Relaxed structures: La2RhNi8Al

One point defect at a time was put into La2RhNi8Al: Ni vacancy (next to 1 Al, 3 La, 7 Ni and 1 Rh); La vacancy. The perfect cell has 36 atoms. Its lattice was held, and the atoms relaxed.

La2RhNi8Al (Cmmm), relaxed in r2SCAN:
{"group": "Cmmm", "cell": {"a": 4.994, "b": 8.762, "c": 8.029}, "sites": [["Al", "2c", 0, 0.5, 0.5], ["La", "4k", 0, 0, 0.233], ["Ni", "4e", 0.25, 0.25, 0], ["Ni", "4f", 0.25, 0.25, 0.5], ["Ni", "8n", 0, 0.3245, 0.2548], ["Rh", "2b", 0, 0.5, 0]]}

La2RhNi8Al (Cmmm), relaxed in PBEsol:
{"group": "Cmmm", "cell": {"a": 4.95, "b": 8.714, "c": 7.988}, "sites": [["Al", "2c", 0, 0.5, 0.5], ["La", "4k", 0, 0, 0.2324], ["Ni", "4e", 0.25, 0.25, 0], ["Ni", "4f", 0.25, 0.25, 0.5], ["Ni", "8n", 0, 0.3237, 0.254], ["Rh", "2b", 0, 0.5, 0]]}

La2RhNi8Al (Cmmm), relaxed in r2SCAN+rVV10:
{"group": "Cmmm", "cell": {"a": 4.971, "b": 8.733, "c": 8.002}, "sites": [["Al", "2c", 0, 0.5, 0.5], ["La", "4k", 0, 0, 0.2329], ["Ni", "4e", 0.25, 0.25, 0], ["Ni", "4f", 0.25, 0.25, 0.5], ["Ni", "8n", 0, 0.3241, 0.2545], ["Rh", "2b", 0, 0.5, 0]]}

A neutral Ni vacancy (next to 1 Al, 3 La, 7 Ni and 1 Rh) in La2RhNi8Al (Cmmm), 36-atom cell, relaxed in r2SCAN:
35
Lattice="0 0 8.0285 7.4909 4.381 0 -7.4909 4.381 0" pbc="T T T"
Ni 1.261 2.219 0.025
Ni 3.733 2.219 0.025
Rh -4.994 4.371 0.008
Rh -0.017 4.378 0.01
Rh 5.011 4.378 0.01
La -2.621 4.286 1.86
La 2.497 4.639 1.884
La 0.124 8.667 1.86
Ni -2.37 1.478 2.039
Ni 0.024 2.838 2.046
Ni -0.127 5.859 2.039
Ni -2.521 7.219 2.046
Ni 2.497 1.631 2.056
Ni -3.739 2.216 4.019
Ni -1.23 2.185 4.013
Ni 1.256 2.2 4.019
Ni 3.738 2.2 4.019
Al -0.017 4.372 4
Al 5.011 4.372 4
Ni -1.267 6.566 4.013
Ni 1.242 6.597 4.019
Al -4.994 4.412 4.059
Ni -2.472 1.497 5.969
Ni 2.497 1.553 6.016
Ni 0.011 2.846 5.988
Ni -0.025 5.878 5.969
Ni -2.508 7.227 5.988
Ni 2.497 7.21 5.975
La -2.501 4.374 6.154
La 2.497 4.373 6.158
La 0.004 8.755 6.154
Ni -3.726 2.186 7.983
Ni -1.221 2.176 8.027
Ni -1.276 6.557 8.027
Ni 1.229 6.567 7.983

A neutral Ni vacancy (next to 1 Al, 3 La, 7 Ni and 1 Rh) in La2RhNi8Al (Cmmm), 36-atom cell, relaxed in PBEsol:
35
Lattice="0 0 7.9885 7.425 4.3571 0 -7.425 4.3571 0" pbc="T T T"
Ni 1.249 2.204 0.02
Ni 3.701 2.204 0.02
Rh -4.95 4.348 0.015
Rh -0.015 4.355 0.008
Rh 4.965 4.355 0.008
La -2.587 4.271 1.844
La 0.112 8.628 1.844
La 2.475 4.594 1.87
Ni -2.355 1.478 2.025
Ni 2.475 1.624 2.038
Ni 0.021 2.816 2.03
Ni -0.12 5.835 2.025
Ni -2.496 7.173 2.03
Ni -3.708 2.2 3.984
Ni -1.22 2.17 3.996
Ni 1.245 2.187 4
Ni 3.705 2.187 4
Al -0.017 4.348 3.982
Al 4.967 4.348 3.982
Al -4.95 4.38 4.025
Ni -1.255 6.527 3.996
Ni 1.233 6.558 3.984
Ni -2.464 1.504 5.947
Ni -0.011 5.861 5.947
Ni 2.475 1.543 5.987
Ni 0.012 2.825 5.964
Ni -2.487 7.182 5.964
Ni 2.475 7.165 5.95
La -2.48 4.35 6.127
La 2.475 4.351 6.134
La 0.005 8.708 6.127
Ni -3.698 2.177 7.964
Ni -1.214 2.165 7.984
Ni -1.261 6.522 7.984
Ni 1.223 6.534 7.964

A neutral Ni vacancy (next to 1 Al, 3 La, 7 Ni and 1 Rh) in La2RhNi8Al (Cmmm), 36-atom cell, relaxed in r2SCAN+rVV10:
35
Lattice="0 0 8.0017 7.4569 4.3665 0 -7.4569 4.3665 0" pbc="T T T"
Ni 1.255 2.211 0.024
Ni 3.716 2.211 0.024
Rh -4.971 4.356 0.012
Rh -0.017 4.363 0.009
Rh 4.988 4.363 0.009
La -2.607 4.273 1.854
La 2.486 4.62 1.877
La 0.121 8.639 1.854
Ni -2.361 1.477 2.031
Ni 2.486 1.629 2.047
Ni 0.024 2.825 2.037
Ni -0.125 5.843 2.031
Ni -2.509 7.192 2.037
Ni -3.723 2.208 4
Ni -1.225 2.177 4
Ni 1.25 2.193 4.006
Ni 3.721 2.193 4.006
Al -4.971 4.395 4.04
Al -0.017 4.357 3.987
Al 4.988 4.357 3.987
Ni -1.261 6.543 4
Ni 1.238 6.575 4
Ni -2.465 1.499 5.951
Ni 2.486 1.547 5.997
Ni 0.011 2.833 5.969
Ni -0.021 5.865 5.951
Ni -2.497 7.2 5.969
Ni 2.486 7.183 5.956
La -2.49 4.36 6.134
La 2.486 4.358 6.139
La 0.004 8.726 6.134
Ni -3.711 2.179 7.964
Ni -1.216 2.168 7.999
Ni -1.269 6.535 7.999
Ni 1.225 6.546 7.964

A neutral La vacancy in La2RhNi8Al (Cmmm), 36-atom cell, relaxed in r2SCAN:
{"group": "Cmm2", "cell": {"a": 8.762, "b": 14.982, "c": 8.029}, "sites": [["Al", "2b", 0, 0.5, 0.5139], ["Al", "4e", 0, 0.1576, 0.5022], ["La", "2a", 0, 0, 0.2042], ["La", "4e", 0, 0.3308, 0.7676], ["La", "4e", 0, 0.3332, 0.2385], ["Ni", "4c", 0.25, 0.25, 0.5112], ["Ni", "4c", 0.25, 0.25, 0.9943], ["Ni", "4d", 0.1614, 0.5, 0.2507], ["Ni", "4d", 0.2072, 0.5, 0.7471], ["Ni", "8f", 0.1647, 0.153, 0.7465], ["Ni", "8f", 0.175, 0.1694, 0.2573], ["Ni", "8f", 0.2447, 0.4173, 0.4961], ["Ni", "8f", 0.2495, 0.416, 0.0025], ["Rh", "2b", 0, 0.5, 0.9818], ["Rh", "4e", 0, 0.1672, 0.9996]]}

A neutral La vacancy in La2RhNi8Al (Cmmm), 36-atom cell, relaxed in PBEsol:
{"group": "Cmm2", "cell": {"a": 8.714, "b": 14.85, "c": 7.988}, "sites": [["Al", "2b", 0, 0.5, 0.5158], ["Al", "4e", 0, 0.1572, 0.5027], ["La", "2a", 0, 0, 0.2041], ["La", "4e", 0, 0.3308, 0.7689], ["La", "4e", 0, 0.3331, 0.2385], ["Ni", "4c", 0.25, 0.25, 0.5107], ["Ni", "4c", 0.25, 0.25, 0.9941], ["Ni", "4d", 0.1606, 0.5, 0.2503], ["Ni", "4d", 0.2079, 0.5, 0.7473], ["Ni", "8f", 0.1672, 0.1542, 0.7471], ["Ni", "8f", 0.1755, 0.1698, 0.2562], ["Ni", "8f", 0.2448, 0.4171, 0.4955], ["Ni", "8f", 0.2492, 0.416, 0.0031], ["Rh", "2b", 0, 0.5, 0.9808], ["Rh", "4e", 0, 0.1671, 0.9995]]}

A neutral La vacancy in La2RhNi8Al (Cmmm), 36-atom cell, relaxed in r2SCAN+rVV10:
{"group": "Cmm2", "cell": {"a": 8.733, "b": 14.914, "c": 8.002}, "sites": [["Al", "2b", 0, 0.5, 0.5145], ["Al", "4e", 0, 0.1573, 0.5021], ["La", "2a", 0, 0, 0.2046], ["La", "4e", 0, 0.3308, 0.7676], ["La", "4e", 0, 0.3332, 0.2385], ["Ni", "4c", 0.25, 0.25, 0.5116], ["Ni", "4c", 0.25, 0.25, 0.9937], ["Ni", "4d", 0.1613, 0.5, 0.2505], ["Ni", "4d", 0.2083, 0.5, 0.7472], ["Ni", "8f", 0.1645, 0.1528, 0.7467], ["Ni", "8f", 0.1756, 0.1697, 0.2571], ["Ni", "8f", 0.2448, 0.4173, 0.4959], ["Ni", "8f", 0.2495, 0.416, 0.0028], ["Rh", "2b", 0, 0.5, 0.9811], ["Rh", "4e", 0, 0.1671, 0.9998]]}
